Relaxed crystal structures

Lu2GeO5 (C2/c), relaxed in HSE06:
{"group": "C2/c", "cell": {"a": 14.556, "b": 6.774, "c": 10.517, "beta": 121.29}, "sites": [["Lu", "8f", 0.0424, 0.2421, 0.4814], ["Lu", "8f", 0.1397, 0.1168, 0.8431], ["Ge", "8f", 0.1836, 0.4041, 0.3083], ["O", "8f", 0.0127, 0.0899, 0.8917], ["O", "8f", 0.0817, 0.4761, 0.1309], ["O", "8f", 0.1268, 0.2051, 0.3507], ["O", "8f", 0.1979, 0.1582, 0.6848], ["O", "8f", 0.2051, 0.4142, 0.9371]]}

CaTiGeO5 (C2/c), relaxed in HSE06:
{"group": "C2/c", "cell": {"a": 6.699, "b": 8.867, "c": 7.142, "beta": 113.96}, "sites": [["Ca", "4e", 0, 0.324, 0.25], ["Ti", "4a", 0, 0, 0], ["Ge", "4e", 0, 0.681, 0.25], ["O", "4e", 0, 0.065, 0.25], ["O", "8f", 0.1022, 0.2092, 0.605], ["O", "8f", 0.1918, 0.4434, 0.9172]]}

CaGe2O5 (P-1), relaxed in HSE06:
{"group": "P-1", "cell": {"a": 5.454, "b": 5.517, "c": 6.905, "alpha": 104.75, "beta": 102.9, "gamma": 106.35}, "sites": [["Ca", "2i", 0.3331, 0.6778, 0.2393], ["Ge", "1a", 0, 0, 0], ["Ge", "1b", 0, 0, 0.5], ["Ge", "2i", 0.313, 0.6826, 0.7459], ["O", "2i", 0.0679, 0.9324, 0.248], ["O", "2i", 0.0883, 0.6896, 0.891], ["O", "2i", 0.2542, 0.3595, 0.5819], ["O", "2i", 0.3013, 0.8911, 0.594], ["O", "2i", 0.3713, 0.2388, 0.0714]]}

NaGeSbO5 (C2/c), relaxed in HSE06:
{"group": "C2/c", "cell": {"a": 6.786, "b": 8.897, "c": 7.263, "beta": 115.06}, "sites": [["Na", "4e", 0, 0.3314, 0.25], ["Ge", "4e", 0, 0.6857, 0.25], ["Sb", "4a", 0, 0, 0], ["O", "4e", 0, 0.0761, 0.25], ["O", "8f", 0.1053, 0.2026, 0.6141], ["O", "8f", 0.1937, 0.4376, 0.9172]]}

CdGe2O5 (P-1), relaxed in HSE06:
{"group": "P-1", "cell": {"a": 5.367, "b": 5.531, "c": 6.959, "alpha": 105.45, "beta": 102.87, "gamma": 106.22}, "sites": [["Cd", "2i", 0.3326, 0.6887, 0.238], ["Ge", "1a", 0, 0, 0], ["Ge", "1b", 0, 0, 0.5], ["Ge", "2i", 0.3147, 0.6804, 0.752], ["O", "2i", 0.0705, 0.6787, 0.8833], ["O", "2i", 0.0859, 0.9479, 0.2535], ["O", "2i", 0.2771, 0.353, 0.6072], ["O", "2i", 0.2864, 0.8685, 0.5879], ["O", "2i", 0.3711, 0.2187, 0.0535]]}

Tb2CuGe4O12 (P-1), relaxed in HSE06:
{"group": "P-1", "cell": {"a": 4.947, "b": 7.243, "c": 7.994, "alpha": 66.02, "beta": 86.73, "gamma": 76.88}, "sites": [["Tb", "2i", 0.0446, 0.7699, 0.4514], ["Cu", "1a", 0, 0, 0], ["Ge", "2i", 0.4205, 0.3831, 0.7964], ["Ge", "2i", 0.4602, 0.169, 0.2229], ["O", "2i", 0.2102, 0.4232, 0.6142], ["O", "2i", 0.2289, 0.066, 0.3872], ["O", "2i", 0.2453, 1.0013, 0.7978], ["O", "2i", 0.2579, 0.778, 0.192], ["O", "2i", 0.271, 0.3058, 0.0111], ["O", "2i", 0.4246, 0.6525, 0.7134]]}

CaZrGeO5 (P-1), relaxed in HSE06:
{"group": "P-1", "cell": {"a": 5.598, "b": 5.782, "c": 7.481, "alpha": 104.4, "beta": 102.25, "gamma": 106.91}, "sites": [["Ca", "2i", 0.3437, 0.6813, 0.2084], ["Zr", "1a", 0, 0, 0], ["Zr", "1b", 0, 0, 0.5], ["Ge", "2i", 0.3154, 0.675, 0.7517], ["O", "2i", 0.0792, 0.6662, 0.8757], ["O", "2i", 0.1007, 0.9313, 0.2515], ["O", "2i", 0.2797, 0.3737, 0.6057], ["O", "2i", 0.3098, 0.8903, 0.6257], ["O", "2i", 0.3935, 0.2467, 0.0605]]}

Ca2ZrTiGe2O10 (P-1), relaxed in HSE06:
{"group": "P-1", "cell": {"a": 5.496, "b": 5.72, "c": 7.319, "alpha": 104.87, "beta": 102.08, "gamma": 106.76}, "sites": [["Ca", "2i", 0.3328, 0.6771, 0.7097], ["Zr", "1a", 0, 0, 0], ["Ti", "1b", 0, 0, 0.5], ["Ge", "2i", 0.3252, 0.6866, 0.2549], ["O", "2i", 0.0902, 0.9418, 0.7394], ["O", "2i", 0.082, 0.6804, 0.3793], ["O", "2i", 0.2824, 0.3756, 0.1105], ["O", "2i", 0.3169, 0.8848, 0.1105], ["O", "2i", 0.3783, 0.2321, 0.5537]]}

PrGeBO5 (P31), relaxed in HSE06:
{"group": "P3_1", "cell": {"a": 6.979, "c": 6.795}, "sites": [["Pr", "3a", 0.0023, 0.4154, 0], ["Ge", "3a", 0.4213, 0.0055, 0.1668], ["B", "3a", 0.0161, 0.8995, 0.9686], ["O", "3a", 0.0206, 0.0648, 0.1007], ["O", "3a", 0.1394, 0.6115, 0.6758], ["O", "3a", 0.1559, 0.3499, 0.3425], ["O", "3a", 0.3251, 0.1405, 0.3267], ["O", "3a", 0.5457, 0.3891, 0.654]]}

NaGeTaO5 (C2/c), relaxed in HSE06:
{"group": "C2/c", "cell": {"a": 6.967, "b": 8.89, "c": 7.44, "beta": 115.4}, "sites": [["Na", "4e", 0, 0.324, 0.25], ["Ge", "4e", 0, 0.6792, 0.25], ["Ta", "4a", 0, 0, 0], ["O", "4e", 0, 0.0636, 0.25], ["O", "8f", 0.0866, 0.2085, 0.606], ["O", "8f", 0.1979, 0.4432, 0.9032]]}

LiGeTaO5 (C2/c), relaxed in HSE06:
{"group": "C2/c", "cell": {"a": 7.595, "b": 8.11, "c": 7.492, "beta": 119.55}, "sites": [["Li", "4e", 0, 0.3083, 0.25], ["Ge", "4e", 0, 0.6396, 0.25], ["Ta", "4a", 0, 0, 0], ["O", "4e", 0, 0.0678, 0.25], ["O", "8f", 0, 0.2368, 0.5596], ["O", "8f", 0.1986, 0.4977, 0.3494]]}
